Relaxed structures: amorphous Ge19Te74S7

A learned potential made each cell by melting and quenching, and DFT then relaxed it at 0 K.

A cell of the glass, with its volume free (19 Ge, 7 S and 74 Te atoms), relaxed in r2SCAN+rVV10:
100
Lattice="15.1878 0 0 0 15.1878 0 0 0 15.1878" pbc="T T T"
Te 13.225 6.696 0.344
Te 3.709 11.732 0.38
Te 8.284 12.639 0.738
Te 11.573 3.551 0.764
Te 14.2 9.315 0.788
Ge 1.523 13.096 0.948
Te 6.321 2.386 1.08
Te 2.832 9.268 1.565
Te 11.555 14.181 1.662
Te 7.304 8.142 1.752
S 2.118 15.136 1.811
S 0.267 3.846 2.044
Te 8.823 1.579 2.074
Te 3.446 5.083 2.057
Te 13.883 0.365 2.311
Ge 13.38 3.067 2.494
Te 6.194 4.902 2.532
Te 0.2 11.676 2.738
Te 7.853 10.621 2.914
Te 9.589 4.568 3.17
Ge 12.874 12.448 3.232
Te 4.695 12.613 3.395
Te 10.837 7.078 3.621
Te 15.077 7.54 3.622
Te 4.359 8.741 3.775
Te 12.112 9.996 3.777
Ge 2.984 14.522 3.819
Te 7.404 15.045 3.766
Ge 0.27 4.976 4.003
S 9.549 12.535 4.437
S 4.03 1.177 4.608
Ge 13.253 0.237 4.944
Te 13.269 3.882 5.013
Te 10.964 1.44 5.133
S 12.924 13.256 5.349
Te 2.446 4.621 5.398
Te 7.909 4.924 5.391
Ge 9.33 14.54 5.472
Ge 10.358 10.788 5.603
Te 1.254 13.776 5.621
Te 8.548 8.75 5.671
Te 2.864 9.929 5.778
Ge 12.106 6.486 5.94
Ge 0.901 8.244 5.938
Te 0.256 1.113 6.006
Te 5.602 12.923 6.056
Ge 4.978 0.227 6.457
Te 14.351 9.883 6.987
Te 5.051 3.701 7.185
Te 10.126 5.046 7.199
Te 1.237 6.104 7.406
Te 7.049 1.47 7.499
Te 10.51 8.048 7.802
Te 6.799 9.723 7.776
Te 4.874 7.773 7.964
Te 8.706 14.273 7.955
S 3.412 0.199 8.086
Te 10.868 11.014 8.115
S 1.584 3.148 8.775
Te 12.145 14.771 8.762
Ge 3.673 2.289 8.88
Ge 14.479 9.238 9.497
Te 5.626 5.631 9.624
Te 14.768 14.631 9.707
Te 12.833 7.219 9.8
Te 13.307 3.436 9.951
Te 2.08 12.45 9.981
Ge 0.227 1.961 10.122
Te 1.712 8.51 10.319
Te 9.232 2.305 10.38
Te 4.551 11.305 10.383
Ge 11.707 1.458 10.53
Te 5.911 13.727 10.569
Te 13.61 11.332 10.783
Te 4.809 2.313 11.206
Te 8.842 8.198 11.23
Te 9.975 4.813 11.269
Te 8.372 10.904 11.594
Ge 3.757 15.068 11.78
Ge 0.684 11.692 12.108
Te 5.392 6.847 12.228
Te 11.401 8.062 12.208
Te 10.571 13.51 12.29
Te 1.302 2.082 12.535
Te 12.163 0.525 12.946
Te 1.349 9.289 12.936
Te 2.681 6 12.989
Ge 6.319 13.071 13.218
Te 14.538 5.614 13.292
Te 8.439 14.717 13.628
Te 14.204 2.869 13.913
Te 6.475 4.649 13.852
Te 9.165 5.119 13.945
Te 15.172 13.453 14.002
Ge 8.365 10.598 14.231
Te 4.719 14.944 14.347
Te 12.392 10.976 14.608
Te 3.198 3.921 14.742
Te 6.164 9.241 14.713
Te 10.382 9.044 14.991

A cell of the glass, with its volume free (19 Ge, 7 S and 74 Te atoms), relaxed in r2SCAN+rVV10:
100
Lattice="15.1116 0 0 0 15.1116 0 0 0 15.1116" pbc="T T T"
Ge 4.558 7.195 0.013
Te 12.665 14.292 0.236
Te 0.858 2.516 0.524
Te 4.052 9.675 0.644
Te 6.69 10.501 1.066
Te 4.472 14.491 1.303
Te 10.961 1.019 1.382
Te 12.873 5.436 1.364
Te 9.615 11.942 1.364
Ge 11.255 9.903 1.67
Te 0.272 0.032 1.771
Te 10.055 7.646 1.825
Te 7.225 4.693 2.011
Ge 14.732 10.024 1.969
Ge 5.17 6.271 2.227
Te 0.929 7.791 2.198
Te 6.878 0.198 2.463
Te 1.164 12.009 2.507
Te 3.602 2.553 2.58
Te 14.69 3.689 2.7
Ge 6.187 2.591 3.287
Te 3.13 5.141 3.369
Te 12.806 10.22 3.868
Te 10.454 0.127 3.977
Te 5.852 8.116 3.977
Te 9.422 12.595 4.051
S 12.684 6.146 4.628
Te 9.291 8.521 4.636
Te 13.236 14.25 4.841
Ge 8.499 5.149 5.069
S 12.099 2.798 5.234
Te 4.34 0.139 5.314
Ge 11.833 8.118 5.29
Te 5.649 11.256 5.37
Te 7.542 2.58 5.503
Te 0.958 2.283 5.639
Te 1.541 9.68 5.582
Te 6.144 6.201 5.961
Ge 13.638 1.407 6.074
Te 1.466 6.987 6.058
Te 0.589 13.241 6.067
Ge 12.094 4.788 6.358
Ge 2.111 0.154 6.69
Te 5.878 13.548 6.875
Te 9.352 13.644 7.16
Te 9.195 9.903 7.291
Te 3.48 10.632 7.291
Te 9.863 5.23 7.532
Te 12.705 8.711 7.687
S 13.827 4.813 7.834
Ge 14.627 6.953 7.8
Te 11.934 12.582 7.764
Te 9.335 1.205 7.931
Te 5.298 3.551 8.097
Te 13.343 1.039 8.65
Te 6.984 9.177 8.685
Ge 0.589 2.502 8.84
Te 2.951 4.887 8.932
Ge 14.705 13.716 8.958
Te 2.057 0.224 9.378
Te 1.48 11.004 9.586
Te 7.785 6.801 9.891
Te 10.851 11.334 10.092
Te 7.388 12.35 10.288
Te 10.227 0.313 10.434
Te 0.213 6.803 10.356
Te 4.548 12.213 10.396
Ge 4.729 6.289 10.478
Te 10.479 7.262 10.492
S 5.96 0.646 10.634
Ge 5.878 2.903 10.577
Te 12.309 4.159 10.932
Ge 1.772 8.837 10.933
S 3.917 8.291 11.217
Te 13.192 10.555 11.268
Ge 7.868 14.729 11.348
S 7.789 3.789 11.353
Te 14.972 3.192 11.452
Te 13.811 13.312 11.73
Te 3.86 3.881 11.968
Te 10.905 2.72 12.827
Te 14.081 1.014 13.003
Te 1.891 0.641 13.121
Te 4.214 12.288 13.12
Te 10.839 13.707 13.069
Te 10.351 7.514 13.208
Te 1.015 9.638 13.329
Te 9.958 10.293 13.323
Te 7.218 10.837 13.403
Ge 7.358 4.522 13.497
Te 6.617 7.077 13.497
Te 4.877 15.089 13.706
Te 8.247 14.585 13.937
Te 14.083 5.703 14.077
S 2.724 6.098 14.336
Te 5.236 3.266 14.406
Ge 0.918 7.373 14.737
Te 9.699 4.283 14.797
Te 13.16 10.098 15
Te 1.483 13.493 14.959

A cell of the glass, with its volume free (19 Ge, 7 S and 74 Te atoms), relaxed in r2SCAN+rVV10:
100
Lattice="15.287 0 0 0 15.287 0 0 0 15.287" pbc="T T T"
Te 13.743 14.449 0.026
Te 12.518 8.973 0.1
Ge 8.966 13.764 0.394
Te 1.162 14.672 0.517
Te 3.933 10.939 0.623
Te 15.103 4.771 0.797
Te 8.347 9.173 0.778
Ge 6.662 1.188 0.916
Ge 5.813 12.592 1.207
Te 4.161 4.452 1.254
Te 4.564 14.934 1.33
Te 14.468 11.228 1.536
Te 12.561 1.219 1.648
S 0.32 9.061 1.652
S 8.415 0.101 1.814
S 10.207 12.537 1.803
Te 10.604 4.741 2.01
Te 6.717 3.293 2.491
Ge 8.666 11.072 2.527
Te 14.712 2.63 2.573
Te 7.173 7.51 2.594
S 3.147 7.702 3.146
Te 2.927 11.738 3.186
S 6.808 12.178 3.171
Ge 1.777 9.425 3.321
Te 9.35 2.759 3.544
Ge 9.394 6.459 3.528
Te 2.527 3.867 3.776
Te 11.191 8.286 3.926
Te 14.975 6.753 4.223
Te 3.583 0.031 4.386
Te 12.531 12.348 4.536
Te 14.725 14.067 4.477
Te 9.567 10.299 4.84
Ge 2.343 6.351 4.941
Te 9.803 14.312 5.14
Ge 4.442 2.461 5.155
Te 0.179 9.622 5.388
Te 8.624 5.033 5.616
Te 7.532 0.708 5.703
Te 12.577 3.691 5.667
Te 1.248 12.365 5.792
Te 5.778 6.839 5.902
Ge 14.284 5.532 6.42
Te 0.196 1.839 6.6
Te 3.769 8.734 6.658
Te 5.073 11.147 6.771
Te 2.824 0.915 6.998
Ge 12.375 12.493 7.147
Te 8.82 7.255 7.339
Te 4.874 4.887 7.622
Te 11.061 14.821 7.597
Te 0.942 4.327 7.66
Te 13.233 7.468 7.785
Te 11.034 10.447 8.04
Te 8.183 1.984 8.065
Te 11.512 3.715 8.203
Ge 10.988 6.273 8.368
Te 14.63 12.618 8.429
Te 3.341 11.464 9.137
Te 1.226 8.111 9.425
Ge 3.786 8.623 9.496
Te 8.938 13.73 9.461
Te 5.094 13.996 9.462
Te 7.258 9.821 9.589
Te 6.032 1.4 9.746
Ge 4.702 6.291 9.831
Ge 10.702 11.914 10.16
Te 14.443 1.479 10.421
S 6.721 6.192 10.745
Te 10.232 6.61 10.815
Te 11.863 0.517 10.877
Te 13.091 12.843 10.876
Te 6.851 12.242 10.975
Te 14.127 5.075 11.102
Te 3.063 4.779 11.248
Te 1.107 14.053 11.204
Te 13.399 9.308 11.314
Ge 1.051 6.437 11.403
Te 10.402 2.939 11.553
Ge 12.532 6.935 11.895
Ge 7.207 8.195 11.853
Te 2.478 11.758 11.983
Te 9.665 10.543 12.126
Te 4.699 9.044 12.422
Te 3.891 1.535 12.99
Te 15.111 2.129 13.04
Ge 1.664 0.251 13.334
Te 6.905 1.505 13.609
Ge 14.509 9.298 13.635
Te 11.461 11.796 13.828
Te 10.532 14.508 13.773
Te 1.034 7.428 13.863
Te 9.668 2.356 14.128
Te 5.87 5.019 14.117
Te 0.343 11.579 14.24
Te 11.707 6.547 14.344
Te 4.582 7.36 14.659
Te 1.999 3.627 14.792
S 7.249 12.631 14.782

A cell of the glass, with its volume free (19 Ge, 7 S and 74 Te atoms), relaxed in r2SCAN+rVV10:
100
Lattice="15.2074 0 0 0 15.2074 0 0 0 15.2074" pbc="T T T"
Te 13.331 13.382 0.094
Te 2.639 1.095 0.163
Te 3.167 4.246 0.446
Te 9.516 14.974 0.427
Te 9.502 3.721 0.628
S 11.254 8.119 0.826
Te 5.188 9.76 0.914
Te 13.208 1.961 1.215
Te 5.531 1.188 1.461
Ge 11.891 14.963 1.581
Te 8.986 12.044 1.802
Ge 13.106 9.164 1.892
Te 5.031 13.086 1.911
Te 5.466 3.931 2.139
Te 1.148 5.177 2.199
Te 10.714 5.555 2.372
Te 1.002 13.104 2.364
Te 8.144 0.668 2.711
Te 8.233 9.479 2.904
Te 1.953 9.4 3.069
Te 3.02 6.872 3.346
Ge 7.266 13.369 3.253
Te 13.768 6.883 3.405
Ge 3.185 13.906 3.649
Te 3.158 1.324 3.96
Te 13.623 2.679 4.012
Te 11.419 14.093 3.991
Te 7.077 6.441 4.092
Te 10.512 3.5 4.193
Te 5.565 9.502 4.194
Te 7.646 3.737 4.459
Te 10.513 9.878 4.53
Ge 15.178 8.647 4.64
Ge 12.988 0.495 5.276
Te 13.864 10.86 5.274
Te 11.018 7.364 5.498
Te 7.798 12.914 5.739
Te 15.171 14.347 5.725
Te 3.589 12.728 5.955
Ge 1.633 1.127 6.078
S 6.069 1.066 6.34
Te 3.458 4.319 6.436
Te 0.791 3.531 6.673
Ge 7.128 6.94 6.667
Te 0.563 7.306 6.761
Ge 5.724 14.088 6.789
Te 5.557 9.006 6.917
S 6.529 4.859 7.387
Ge 11.937 0.708 7.541
Ge 4.443 2.136 7.556
Te 10.237 2.694 7.571
Te 12.421 4.391 7.779
Te 9.386 7.609 7.793
Ge 14.66 10.758 7.789
S 2.823 0.653 7.95
Te 1.698 9.427 8.011
Te 10.733 13.753 8.364
Te 12.539 9.73 8.866
Te 0.324 13.05 8.858
S 13.61 1.09 8.955
Te 3.438 6.47 9.274
Ge 5.548 4.914 9.411
Te 6.131 14.076 9.406
S 5.143 2.684 9.601
Te 5.102 11.351 9.963
Te 7.25 8.165 10.066
Ge 8.95 14.6 10.231
Te 12.077 5.495 10.323
Ge 13.344 14.372 10.267
Te 9.032 2.037 10.418
Te 0.63 2.826 10.677
Te 1.24 11.392 10.974
Te 7.295 5.644 11.175
Te 4.279 8.373 11.189
Ge 13.472 9.271 11.245
Te 0.051 7.351 11.33
Te 8.835 10.939 11.456
Te 2.652 14.561 11.59
Te 0.014 0.551 12.188
Te 11.41 8.131 12.376
Te 14.123 11.455 12.485
Te 10.036 13.245 12.452
Te 1.895 4.232 12.65
Te 4.655 11.744 12.601
Te 4.684 3.521 12.715
Ge 12.258 4.089 12.711
Te 1.93 8.583 12.871
Ge 4.008 1.008 13.062
Te 7.746 2.069 13.068
Te 6.298 14.903 13.101
Te 12.39 1.539 13.229
Te 9.831 4.904 13.42
Te 7.157 10.76 13.802
Te 8.041 8.066 14.058
Te 13.83 5.115 14.533
Ge 12.801 7.511 14.517
Te 11.477 11.538 14.466
Te 5.631 7.232 15.078
Te 2.117 13.403 15.05
S 14.435 8.83 15.164

A cell of the glass, with its volume free (19 Ge, 7 S and 74 Te atoms), relaxed in r2SCAN+rVV10:
100
Lattice="15.1169 0 0 0 15.1169 0 0 0 15.1169" pbc="T T T"
Te 14.147 2.412 0.147
Ge 5.63 9.608 0.167
Te 11.518 12.659 0.378
Te 7.382 7.083 0.557
S 10.606 8.941 0.677
Te 1.49 8.904 0.84
Te 14.432 14.781 1.229
Te 6.866 0.137 1.518
Te 0.222 11.435 1.47
Te 5.339 4.143 1.733
Ge 8.7 8.944 1.918
Te 7.428 11.172 1.877
Te 11.861 2.54 2.014
Te 2.033 3.629 2.006
Ge 11.514 5.135 2.024
Te 3.79 8.797 2.418
Te 13.758 6.383 2.467
Te 2.365 14.175 2.688
Te 13.391 10.505 3.175
Te 5.91 2.018 3.435
Te 4.887 12.928 3.415
Te 9.447 5.43 3.555
Te 13.54 14.783 3.85
Te 10.743 14.672 3.895
Te 2.646 1.437 4.01
Te 9.541 8.222 4.325
Te 14.78 2.584 4.429
Te 10.112 2.252 4.512
Te 1.662 4.737 4.533
Te 1.763 8.258 4.476
Te 13.248 7.564 5.038
Te 8.852 11.347 4.981
Ge 6.895 9.332 5.065
Te 1.796 11.028 5.125
Te 5.141 6.347 5.173
Te 5.919 14.367 5.509
Ge 12.459 3.138 5.742
Te 14.29 11.323 5.723
Ge 3.356 7.74 6.591
Te 12.379 5.54 6.745
Te 4.517 10.131 6.901
Te 3.292 14.38 6.98
Te 5.551 2.576 7.165
Te 11.349 13.719 7.22
Te 0.169 14.921 7.161
Ge 6.025 5.134 7.306
Ge 9.775 11.623 7.419
Te 8.621 5.18 7.512
Te 2.84 2.835 7.691
Te 6.905 8.911 7.711
S 10.939 9.746 7.952
Te 12.112 2.199 8.148
Te 1.256 6.699 8.137
Te 14.807 2.537 8.771
Te 7.606 12.007 8.89
Te 8.06 14.798 8.896
Ge 2.947 5.009 9.175
S 4.991 5.927 9.176
Te 0.869 11.45 9.366
Ge 14.824 13.806 9.418
Te 8.236 3.228 9.503
Te 3.968 13.755 9.543
Te 12.224 13.421 9.834
Ge 11.779 9.706 10.04
Te 14.653 5.118 10.145
Te 11.47 7.133 10.605
Te 4.171 10.25 10.634
Te 4.324 1.263 10.741
Ge 14.098 10.452 10.815
Te 7.405 7.199 11.05
Te 0.456 0.415 11.271
Te 7.254 0.543 11.405
Te 2.077 4.64 11.618
Te 11.93 2.654 11.71
Te 9.516 4.041 11.821
Te 15.078 8.296 11.928
Te 10.067 10.718 11.865
Ge 9.576 8.1 12.082
Ge 5.742 8.916 12.118
Te 9.821 14.332 12.284
Te 5.116 4.229 12.368
S 13.746 12.014 12.408
Ge 2.736 10.023 12.996
Ge 3.856 15.09 13.034
Te 5.763 13.284 13.14
Te 1.612 13.763 13.101
S 7.046 10.127 13.477
S 4.202 8.141 13.57
Ge 12.218 10.881 13.638
Te 11.798 0.743 13.683
Te 13.365 8.492 14.114
Ge 9.69 7.402 14.449
Ge 5.353 2.858 14.501
Te 10.994 5.177 14.568
Te 14.319 5.366 14.569
Te 7.792 1.914 14.723
Te 8.906 12.979 14.677
S 3.671 1.387 14.781
Te 4.019 11.867 14.853
Te 1.917 5.724 15.074

A cell of the glass, with its volume free (19 Ge, 7 S and 74 Te atoms), relaxed in r2SCAN+rVV10:
100
Lattice="15.1817 0 0 0 15.1817 0 0 0 15.1817" pbc="T T T"
Te 9.045 4.226 0.127
Te 10.148 8.359 0.201
Te 3.184 3.657 0.259
Te 2.071 11.128 0.286
Ge 2.637 6.236 0.358
Te 6.901 5.681 1.108
Te 7.816 12.552 1.113
Te 2.064 0.171 1.205
Te 14.55 11.968 1.264
Te 0.275 5.872 1.568
Te 12.216 13.724 1.742
Te 4.134 7.815 1.8
Te 15.048 8.589 2.135
Te 8.512 15.03 2.199
Te 5.354 12.48 2.425
Te 11.745 2.407 2.478
Te 12.054 5.408 2.603
Te 4.507 3.6 2.668
Te 8.862 8.548 2.747
Ge 0.705 13.696 2.707
Te 12.376 8.394 2.869
Te 14.379 2.417 3.18
Te 9.421 11.188 3.743
Ge 14.347 15.133 4.044
Te 3.031 6.923 4.216
Te 2.736 2.233 4.391
Te 2.548 12.953 4.504
Te 12.037 14.054 4.485
Te 2.719 9.803 4.686
Te 8.658 14.183 4.797
Te 6.528 8.958 4.943
Te 6.158 12.893 5.079
Te 8.894 5.766 5.24
Te 6.006 6.256 5.164
Te 6.431 2.354 5.326
Ge 11.715 5.102 5.363
Te 12.451 7.832 5.84
Te 14.078 11.451 6.01
S 0.081 0.216 6.093
Te 15.112 7.131 6.202
Te 10.112 10.461 6.321
Te 2.221 4.047 6.376
Ge 0.765 9.631 6.405
Ge 0.744 13.29 6.411
S 10.078 2.19 6.475
Ge 8.339 3.626 6.56
Te 13.607 3.748 7.047
S 3.976 0.013 7.137
Te 7.485 9.489 7.498
Ge 5.418 1.666 7.641
Te 7.61 13.517 8.005
Ge 11.421 2.976 8.111
S 1.744 10.166 8.4
Te 11.653 14.225 8.428
Te 4.051 3.728 8.509
Te 4.984 7.929 8.45
Te 10.519 7.171 8.574
Te 7.626 4.359 9.021
Te 7.436 0.845 9.129
S 13.626 9.102 9.074
Te 1.191 13.421 9.117
Ge 3.826 14.191 9.12
Te 0.5 0.956 9.245
Te 5.421 12.167 9.321
Ge 10.171 4.695 9.36
Te 1.337 6.556 9.929
Ge 0.506 9.061 9.943
Te 11.466 1.281 10.11
Ge 12.388 7.683 10.314
Te 12.765 12.498 10.356
Ge 4.469 8.844 10.745
Te 8.489 10.23 10.669
S 4.15 0.46 10.813
Te 13.552 5.378 10.964
Ge 2.055 1.039 11.336
Te 3.422 11.162 11.439
Te 11.025 4.353 11.794
Ge 3.218 6.973 11.782
Te 8.247 12.707 11.92
Te 4.625 4.793 12.037
Ge 6.565 8.995 11.967
Te 1.981 3.506 12.186
Te 7.52 6.557 12.193
Te 11.342 9.029 12.28
Te 0.67 10.21 12.3
Te 0.809 14.315 12.622
Te 12.292 13.798 12.7
Te 8.058 3.082 12.959
Te 13.695 8.827 13.727
Te 4.875 13.277 13.75
S 2.334 7.589 13.772
Te 10.196 12.345 13.839
Te 7.997 0.471 13.91
Te 14.295 5.621 14.002
Te 14.468 2.756 14.283
Te 6.194 9.701 14.457
Ge 2.423 13.497 14.55
Ge 7.738 7.564 14.664
Te 11.898 2.085 14.782
Te 5.469 0.498 15.022
